Relaxed structures from a DFT study of the reaction GeH4(g) + H* → GeH3* + H2(g) (exchange with a surface group; the molecule's Ge atom gives one of its own H atoms to the leaving group, and takes the surface's) at a surface Si atom on H-covered Si0.5Ge0.5(001)-2×1, strained to the lattice of Si (−2.0%)

They can include metastable forms and reference structures, such as a clean host or a free molecule. Learned potentials proposed many of the starting structures, and made any amorphous part.

A slab (Ge55H48Si57), relaxed in r2SCAN+rVV10 with the first 64 atoms held:
160
Lattice="15.3748 0 0 0 15.3748 0 0 0 30" pbc="T T F"
H 1.922 0.803 6.033
H 5.766 0.766 6
H 9.609 0.803 6.033
H 13.453 0.766 6
H 1.922 3.04 6.033
H 9.609 3.04 6.033
H 5.766 3.078 6
H 13.453 3.078 6
H 1.922 4.647 6.033
H 5.766 4.647 6.033
H 9.609 4.61 6
H 13.453 4.61 6
H 1.922 6.884 6.033
H 5.766 6.884 6.033
H 9.609 6.921 6
H 13.453 6.921 6
H 1.922 8.453 6
H 5.766 8.453 6
H 9.609 8.453 6
H 13.453 8.491 6.033
H 13.453 10.728 6.033
H 1.922 10.765 6
H 5.766 10.765 6
H 9.609 10.765 6
H 1.922 12.335 6.033
H 5.766 12.335 6.033
H 9.609 12.297 6
H 13.453 12.335 6.033
H 1.922 14.571 6.033
H 5.766 14.571 6.033
H 9.609 14.609 6
H 13.453 14.571 6.033
Si 1.922 1.922 7.018
Ge 5.766 1.922 7.018
Si 9.609 1.922 7.018
Ge 13.453 1.922 7.018
Si 1.922 5.766 7.018
Si 5.766 5.766 7.018
Ge 9.609 5.766 7.018
Ge 13.453 5.766 7.018
Ge 1.922 9.609 7.018
Ge 5.766 9.609 7.018
Ge 9.609 9.609 7.018
Si 13.453 9.609 7.018
Si 1.922 13.453 7.018
Si 5.766 13.453 7.018
Ge 9.609 13.453 7.018
Si 13.453 13.453 7.018
Si 0 1.922 8.424
Ge 3.844 1.922 8.424
Si 7.687 1.922 8.424
Ge 11.531 1.922 8.424
Ge 0 5.766 8.424
Si 3.844 5.766 8.424
Ge 7.687 5.766 8.424
Ge 11.531 5.766 8.424
Ge 0 9.609 8.424
Si 3.844 9.609 8.424
Si 7.687 9.609 8.424
Si 11.531 9.609 8.424
Ge 0 13.453 8.424
Ge 3.844 13.453 8.424
Si 7.687 13.453 8.424
Si 11.531 13.453 8.424
Si 7.684 0.002 9.784
Si 15.342 0.028 9.811
Ge 7.657 3.818 9.834
Si 11.581 3.842 9.828
Ge 15.318 3.814 9.841
Si 3.867 3.869 9.789
Ge 3.845 7.69 9.816
Ge 7.683 7.714 9.844
Ge 11.55 7.718 9.843
Si 15.37 7.688 9.818
Ge 3.853 11.499 9.837
Si 7.69 11.529 9.781
Si 11.539 11.531 9.778
Si 15.36 11.529 9.82
Ge 3.843 0 9.869
Ge 11.561 15.344 9.859
Si 1.894 7.713 11.143
Si 1.889 11.508 11.143
Si 9.612 11.534 11.104
Si 9.574 15.362 11.15
Si 1.869 0.02 11.153
Ge 1.951 3.823 11.155
Ge 9.643 3.816 11.168
Si 9.616 7.724 11.185
Si 13.491 0.001 11.289
Ge 5.721 3.847 11.308
Si 13.422 3.815 11.298
Ge 5.758 7.699 11.33
Ge 13.499 7.706 11.303
Ge 5.811 11.521 11.291
Ge 13.446 11.54 11.264
Ge 5.807 15.371 11.3
Si 1.927 1.898 12.512
Si 9.598 1.878 12.505
Ge 1.913 5.797 12.517
Ge 9.625 5.792 12.534
Si 1.906 9.611 12.48
Si 9.604 9.644 12.477
Ge 1.901 13.448 12.487
Si 9.586 13.438 12.454
Si 13.444 1.907 12.682
Si 13.488 9.628 12.724
Si 13.488 13.475 12.695
Ge 5.726 1.919 12.793
Ge 13.488 5.736 12.754
Ge 5.766 5.769 12.804
Ge 5.772 9.619 12.817
Ge 5.782 13.442 12.792
Ge 11.449 13.458 13.946
Ge 0.065 1.949 13.999
Si 3.684 1.903 14.044
Ge 11.448 1.924 14
Si 0.103 9.611 13.98
Si 3.682 9.604 14.012
Si 7.848 9.629 14.033
Ge 11.458 9.591 13.986
Si 0.067 13.421 14.009
Si 3.716 13.443 14.029
Si 7.843 13.428 14.022
Ge 7.804 1.893 14.071
Si 0.114 5.777 14.061
Ge 3.728 5.802 14.124
Ge 7.806 5.797 14.131
Ge 11.466 5.774 14.109
Si 0.641 11.514 15.235
Ge 3.083 3.808 15.343
Si 10.885 3.821 15.314
Si 0.651 3.864 15.29
Si 0.668 7.72 15.254
Si 10.842 7.721 15.312
Si 3.07 7.755 15.307
Si 8.447 7.762 15.317
Ge 3.082 11.525 15.282
Si 8.415 11.534 15.267
Ge 10.848 11.536 15.286
Ge 0.638 15.342 15.294
Si 8.404 15.313 15.289
Ge 3.125 15.351 15.312
Ge 10.834 15.357 15.307
Ge 8.458 3.825 15.389
H 0.09 7.761 16.63
H 0.072 11.492 16.614
H 7.85 11.539 16.648
H 0.068 3.832 16.663
H 11.477 3.755 16.681
H 3.594 7.822 16.703
H 7.899 7.817 16.704
H 11.405 7.797 16.692
H 3.639 11.504 16.712
H 11.449 11.565 16.699
H 7.84 15.284 16.67
H 11.44 15.32 16.717
H 0.054 15.358 16.715
H 3.685 15.353 16.741
H 3.643 3.761 16.772
H 7.901 3.792 16.82

A slab (Ge56H52Si57), relaxed in r2SCAN+rVV10 with the first 64 atoms held:
165
Lattice="15.3748 0 0 0 15.3748 0 0 0 30" pbc="T T F"
H 1.922 0.803 6.033
H 5.766 0.766 6
H 9.609 0.803 6.033
H 13.453 0.766 6
H 1.922 3.04 6.033
H 9.609 3.04 6.033
H 5.766 3.078 6
H 13.453 3.078 6
H 1.922 4.647 6.033
H 5.766 4.647 6.033
H 9.609 4.61 6
H 13.453 4.61 6
H 1.922 6.884 6.033
H 5.766 6.884 6.033
H 9.609 6.921 6
H 13.453 6.921 6
H 1.922 8.453 6
H 5.766 8.453 6
H 9.609 8.453 6
H 13.453 8.491 6.033
H 13.453 10.728 6.033
H 1.922 10.765 6
H 5.766 10.765 6
H 9.609 10.765 6
H 1.922 12.335 6.033
H 5.766 12.335 6.033
H 9.609 12.297 6
H 13.453 12.335 6.033
H 1.922 14.571 6.033
H 5.766 14.571 6.033
H 9.609 14.609 6
H 13.453 14.571 6.033
Si 1.922 1.922 7.018
Ge 5.766 1.922 7.018
Si 9.609 1.922 7.018
Ge 13.453 1.922 7.018
Si 1.922 5.766 7.018
Si 5.766 5.766 7.018
Ge 9.609 5.766 7.018
Ge 13.453 5.766 7.018
Ge 1.922 9.609 7.018
Ge 5.766 9.609 7.018
Ge 9.609 9.609 7.018
Si 13.453 9.609 7.018
Si 1.922 13.453 7.018
Si 5.766 13.453 7.018
Ge 9.609 13.453 7.018
Si 13.453 13.453 7.018
Si 0 1.922 8.424
Ge 3.844 1.922 8.424
Si 7.687 1.922 8.424
Ge 11.531 1.922 8.424
Ge 0 5.766 8.424
Si 3.844 5.766 8.424
Ge 7.687 5.766 8.424
Ge 11.531 5.766 8.424
Ge 0 9.609 8.424
Si 3.844 9.609 8.424
Si 7.687 9.609 8.424
Si 11.531 9.609 8.424
Ge 0 13.453 8.424
Ge 3.844 13.453 8.424
Si 7.687 13.453 8.424
Si 11.531 13.453 8.424
Si 7.684 0.002 9.784
Si 15.342 0.028 9.81
Ge 7.656 3.818 9.835
Si 11.579 3.843 9.827
Ge 15.319 3.814 9.841
Si 3.868 3.87 9.79
Ge 3.846 7.69 9.817
Ge 7.682 7.714 9.845
Ge 11.549 7.718 9.844
Si 15.371 7.688 9.818
Ge 3.854 11.499 9.838
Si 7.689 11.529 9.781
Si 11.539 11.532 9.777
Si 15.361 11.529 9.819
Ge 3.843 0 9.869
Ge 11.561 15.344 9.858
Si 1.894 7.712 11.143
Si 1.89 11.508 11.142
Si 9.613 11.534 11.103
Si 9.575 15.361 11.149
Si 1.869 0.02 11.153
Ge 1.952 3.824 11.155
Ge 9.642 3.817 11.169
Si 9.615 7.723 11.186
Si 13.491 0 11.287
Ge 5.721 3.85 11.312
Si 13.422 3.814 11.296
Ge 5.759 7.696 11.334
Ge 13.499 7.706 11.301
Ge 5.811 11.52 11.293
Ge 13.446 11.542 11.261
Ge 5.807 15.371 11.301
Si 1.926 1.897 12.511
Si 9.599 1.877 12.503
Ge 1.916 5.797 12.52
Ge 9.621 5.792 12.538
Si 1.905 9.611 12.479
Si 9.605 9.644 12.475
Ge 1.901 13.448 12.487
Si 9.586 13.438 12.453
Si 13.444 1.906 12.679
Ge 13.487 5.735 12.75
Si 13.489 9.631 12.718
Si 13.488 13.475 12.693
Ge 5.726 1.919 12.793
Ge 5.767 5.77 12.814
Ge 5.771 9.617 12.82
Ge 5.782 13.442 12.793
Ge 11.45 13.458 13.945
Ge 0.064 1.948 13.997
Si 3.683 1.903 14.042
Ge 11.449 1.924 13.997
Si 0.1 9.613 13.975
Si 3.68 9.604 14.013
Si 7.851 9.63 14.033
Ge 11.461 9.594 13.981
Si 0.067 13.421 14.008
Si 3.716 13.442 14.03
Si 7.844 13.428 14.022
Ge 7.805 1.892 14.068
Si 0.111 5.775 14.057
Ge 3.726 5.802 14.134
Ge 7.807 5.798 14.145
Ge 11.469 5.772 14.106
Si 0.655 7.721 15.248
Si 0.64 11.514 15.234
Ge 3.078 3.804 15.346
Si 10.89 3.819 15.311
Si 0.647 3.863 15.289
Si 10.854 7.723 15.306
Si 3.053 7.758 15.306
Si 8.463 7.768 15.316
Ge 3.08 11.525 15.283
Si 8.417 11.534 15.267
Ge 10.85 11.535 15.284
Ge 0.637 15.343 15.292
Si 8.404 15.313 15.288
Ge 3.124 15.351 15.311
Ge 10.835 15.358 15.305
Ge 8.463 3.819 15.391
H 0.077 7.761 16.624
H 0.068 11.491 16.612
H 7.852 11.538 16.649
H 0.062 3.83 16.661
H 11.483 3.753 16.678
H 5.761 5.943 16.655
H 3.555 7.838 16.709
H 7.936 7.843 16.71
H 11.417 7.801 16.686
H 3.636 11.503 16.713
H 11.453 11.563 16.696
H 7.84 15.286 16.669
H 11.442 15.321 16.715
H 0.053 15.359 16.713
H 3.684 15.355 16.741
H 3.632 3.745 16.776
H 7.912 3.768 16.823
Ge 5.801 6.193 18.158
H 5.701 7.686 18.427
H 7.112 5.661 18.718
H 4.631 5.474 18.814

A slab (Ge56H52Si57), relaxed in r2SCAN+rVV10 with the first 64 atoms held:
165
Lattice="15.3748 0 0 0 15.3748 0 0 0 30" pbc="T T F"
H 1.922 0.803 6.033
H 5.766 0.766 6
H 9.609 0.803 6.033
H 13.453 0.766 6
H 1.922 3.04 6.033
H 9.609 3.04 6.033
H 5.766 3.078 6
H 13.453 3.078 6
H 1.922 4.647 6.033
H 5.766 4.647 6.033
H 9.609 4.61 6
H 13.453 4.61 6
H 1.922 6.884 6.033
H 5.766 6.884 6.033
H 9.609 6.921 6
H 13.453 6.921 6
H 1.922 8.453 6
H 5.766 8.453 6
H 9.609 8.453 6
H 13.453 8.491 6.033
H 13.453 10.728 6.033
H 1.922 10.765 6
H 5.766 10.765 6
H 9.609 10.765 6
H 1.922 12.335 6.033
H 5.766 12.335 6.033
H 9.609 12.297 6
H 13.453 12.335 6.033
H 1.922 14.571 6.033
H 5.766 14.571 6.033
H 9.609 14.609 6
H 13.453 14.571 6.033
Si 1.922 1.922 7.018
Ge 5.766 1.922 7.018
Si 9.609 1.922 7.018
Ge 13.453 1.922 7.018
Si 1.922 5.766 7.018
Si 5.766 5.766 7.018
Ge 9.609 5.766 7.018
Ge 13.453 5.766 7.018
Ge 1.922 9.609 7.018
Ge 5.766 9.609 7.018
Ge 9.609 9.609 7.018
Si 13.453 9.609 7.018
Si 1.922 13.453 7.018
Si 5.766 13.453 7.018
Ge 9.609 13.453 7.018
Si 13.453 13.453 7.018
Si 0 1.922 8.424
Ge 3.844 1.922 8.424
Si 7.687 1.922 8.424
Ge 11.531 1.922 8.424
Ge 0 5.766 8.424
Si 3.844 5.766 8.424
Ge 7.687 5.766 8.424
Ge 11.531 5.766 8.424
Ge 0 9.609 8.424
Si 3.844 9.609 8.424
Si 7.687 9.609 8.424
Si 11.531 9.609 8.424
Ge 0 13.453 8.424
Ge 3.844 13.453 8.424
Si 7.687 13.453 8.424
Si 11.531 13.453 8.424
Si 7.683 0.001 9.783
Si 15.342 0.028 9.811
Ge 7.658 3.818 9.835
Si 11.58 3.843 9.828
Ge 15.318 3.814 9.842
Si 3.867 3.87 9.789
Ge 3.846 7.69 9.816
Ge 7.684 7.714 9.844
Ge 11.55 7.718 9.844
Si 15.37 7.688 9.819
Ge 3.853 11.499 9.837
Si 7.689 11.529 9.78
Si 11.54 11.531 9.778
Si 15.361 11.529 9.819
Ge 3.843 0 9.868
Ge 11.561 15.344 9.859
Si 1.894 7.713 11.143
Si 1.889 11.508 11.143
Si 9.612 11.536 11.101
Si 9.574 15.361 11.148
Si 1.869 0.02 11.153
Ge 1.951 3.823 11.155
Ge 9.643 3.818 11.171
Si 9.616 7.721 11.187
Si 13.491 0.001 11.289
Ge 5.722 3.848 11.309
Si 13.422 3.816 11.3
Ge 5.759 7.697 11.331
Ge 13.498 7.705 11.304
Ge 5.81 11.522 11.29
Ge 13.447 11.541 11.263
Ge 5.807 15.37 11.3
Si 1.926 1.898 12.513
Si 9.598 1.876 12.501
Ge 1.914 5.797 12.518
Ge 9.626 5.792 12.544
Si 1.905 9.611 12.481
Si 9.603 9.646 12.471
Ge 1.901 13.448 12.487
Si 9.585 13.437 12.454
Si 13.444 1.906 12.681
Si 13.49 9.629 12.721
Si 13.488 13.475 12.694
Ge 5.725 1.918 12.791
Ge 13.486 5.736 12.759
Ge 5.769 5.769 12.808
Ge 5.771 9.619 12.816
Ge 5.782 13.442 12.792
Ge 11.449 13.458 13.947
Ge 0.065 1.949 14
Si 3.684 1.903 14.043
Ge 11.446 1.923 13.996
Si 0.102 9.61 13.981
Si 3.682 9.604 14.012
Si 7.848 9.63 14.028
Ge 11.457 9.594 13.976
Si 0.067 13.42 14.009
Si 3.716 13.442 14.029
Si 7.843 13.427 14.022
Ge 7.804 1.891 14.066
Si 0.114 5.777 14.062
Ge 3.728 5.802 14.124
Ge 7.808 5.797 14.143
Ge 11.467 5.773 14.122
Si 0.641 11.514 15.235
Ge 3.084 3.807 15.343
Si 10.884 3.813 15.319
Si 0.652 3.864 15.292
Si 0.667 7.72 15.255
Si 10.843 7.732 15.309
Si 3.07 7.755 15.307
Si 8.448 7.77 15.319
Ge 3.082 11.525 15.282
Si 8.415 11.532 15.266
Ge 10.848 11.534 15.283
Ge 0.637 15.342 15.294
Si 8.403 15.313 15.287
Ge 3.125 15.351 15.312
Ge 10.834 15.358 15.305
Ge 8.455 3.817 15.393
H 0.089 7.761 16.631
H 0.071 11.492 16.614
H 7.853 11.531 16.648
H 11.483 3.728 16.682
H 0.069 3.831 16.665
H 3.595 7.822 16.703
H 7.893 7.841 16.702
H 11.422 7.836 16.68
H 3.638 11.504 16.713
H 11.449 11.555 16.697
H 7.839 15.287 16.668
H 11.44 15.323 16.715
H 0.054 15.357 16.715
H 3.685 15.352 16.741
H 3.644 3.761 16.772
H 7.89 3.766 16.819
H 9.674 5.729 17.612
H 11.704 5.936 19.021
Ge 10.196 6.121 18.988
H 9.848 7.579 19.249
H 9.542 5.233 20.035

A slab (Ge56H50Si57), relaxed in r2SCAN+rVV10 with the first 64 atoms held:
163
Lattice="15.3748 0 0 0 15.3748 0 0 0 30" pbc="T T F"
H 1.922 0.803 6.033
H 5.766 0.766 6
H 9.609 0.803 6.033
H 13.453 0.766 6
H 1.922 3.04 6.033
H 9.609 3.04 6.033
H 5.766 3.078 6
H 13.453 3.078 6
H 1.922 4.647 6.033
H 5.766 4.647 6.033
H 9.609 4.61 6
H 13.453 4.61 6
H 1.922 6.884 6.033
H 5.766 6.884 6.033
H 9.609 6.921 6
H 13.453 6.921 6
H 1.922 8.453 6
H 5.766 8.453 6
H 9.609 8.453 6
H 13.453 8.491 6.033
H 13.453 10.728 6.033
H 1.922 10.765 6
H 5.766 10.765 6
H 9.609 10.765 6
H 1.922 12.335 6.033
H 5.766 12.335 6.033
H 9.609 12.297 6
H 13.453 12.335 6.033
H 1.922 14.571 6.033
H 5.766 14.571 6.033
H 9.609 14.609 6
H 13.453 14.571 6.033
Si 1.922 1.922 7.018
Ge 5.766 1.922 7.018
Si 9.609 1.922 7.018
Ge 13.453 1.922 7.018
Si 1.922 5.766 7.018
Si 5.766 5.766 7.018
Ge 9.609 5.766 7.018
Ge 13.453 5.766 7.018
Ge 1.922 9.609 7.018
Ge 5.766 9.609 7.018
Ge 9.609 9.609 7.018
Si 13.453 9.609 7.018
Si 1.922 13.453 7.018
Si 5.766 13.453 7.018
Ge 9.609 13.453 7.018
Si 13.453 13.453 7.018
Si 0 1.922 8.424
Ge 3.844 1.922 8.424
Si 7.687 1.922 8.424
Ge 11.531 1.922 8.424
Ge 0 5.766 8.424
Si 3.844 5.766 8.424
Ge 7.687 5.766 8.424
Ge 11.531 5.766 8.424
Ge 0 9.609 8.424
Si 3.844 9.609 8.424
Si 7.687 9.609 8.424
Si 11.531 9.609 8.424
Ge 0 13.453 8.424
Ge 3.844 13.453 8.424
Si 7.687 13.453 8.424
Si 11.531 13.453 8.424
Si 7.684 0.002 9.784
Si 15.341 0.028 9.811
Ge 7.656 3.818 9.835
Si 11.581 3.842 9.827
Ge 15.318 3.814 9.841
Si 3.866 3.869 9.789
Ge 3.845 7.69 9.816
Ge 7.683 7.715 9.844
Ge 11.55 7.718 9.843
Si 15.37 7.688 9.819
Ge 3.854 11.499 9.838
Si 7.69 11.529 9.78
Si 11.541 11.531 9.777
Si 15.361 11.529 9.82
Ge 3.843 0 9.869
Ge 11.561 15.344 9.859
Si 1.894 7.713 11.144
Si 1.89 11.507 11.144
Si 9.614 11.536 11.102
Si 1.869 0.02 11.154
Ge 1.951 3.823 11.155
Ge 9.643 3.815 11.167
Si 9.616 7.724 11.185
Si 9.574 15.362 11.15
Si 13.491 0.001 11.29
Ge 5.72 3.847 11.309
Si 13.422 3.814 11.298
Ge 5.758 7.699 11.33
Ge 13.498 7.706 11.303
Ge 5.811 11.52 11.292
Ge 13.446 11.541 11.264
Ge 5.807 15.371 11.3
Si 1.926 1.897 12.513
Si 9.598 1.878 12.505
Ge 1.913 5.797 12.518
Ge 9.625 5.791 12.533
Si 1.907 9.611 12.482
Si 9.607 9.647 12.474
Ge 1.901 13.447 12.487
Si 9.586 13.438 12.454
Si 13.443 1.907 12.683
Si 13.488 9.629 12.724
Si 13.488 13.475 12.696
Ge 5.726 1.919 12.793
Ge 13.486 5.735 12.753
Ge 5.764 5.77 12.804
Ge 5.772 9.618 12.819
Ge 5.781 13.443 12.792
Ge 11.448 13.458 13.948
Ge 0.065 1.949 14
Si 3.683 1.902 14.044
Ge 11.446 1.925 14.002
Si 0.102 9.611 13.98
Si 3.682 9.603 14.016
Si 7.853 9.628 14.028
Ge 11.458 9.594 13.986
Si 0.067 13.42 14.01
Si 3.716 13.442 14.03
Si 7.842 13.429 14.021
Ge 7.803 1.895 14.069
Si 0.112 5.776 14.061
Ge 3.727 5.803 14.126
Ge 7.806 5.799 14.128
Ge 11.465 5.773 14.11
Si 0.642 11.513 15.237
Ge 3.083 3.807 15.344
Si 10.882 3.822 15.316
Si 0.651 3.864 15.291
Si 0.662 7.72 15.252
Si 10.836 7.721 15.307
Si 3.063 7.754 15.31
Si 8.442 7.765 15.322
Ge 3.083 11.524 15.285
Si 8.412 11.534 15.266
Ge 10.845 11.537 15.289
Ge 0.637 15.342 15.294
Si 8.402 15.314 15.288
Ge 3.125 15.35 15.312
Ge 10.833 15.357 15.307
Ge 8.454 3.827 15.39
H 0.084 7.76 16.629
H 0.071 11.491 16.615
H 7.843 11.539 16.645
H 0.069 3.833 16.664
H 11.474 3.757 16.684
H 3.575 7.819 16.709
H 11.397 7.797 16.689
H 3.642 11.503 16.714
H 11.447 11.567 16.702
H 7.838 15.286 16.669
H 11.438 15.32 16.718
H 0.054 15.357 16.715
H 3.685 15.352 16.741
H 3.643 3.76 16.773
H 7.896 3.787 16.82
Ge 7.574 7.884 17.526
H 6.074 8.17 17.491
H 7.797 6.563 18.258
H 8.257 8.996 18.318
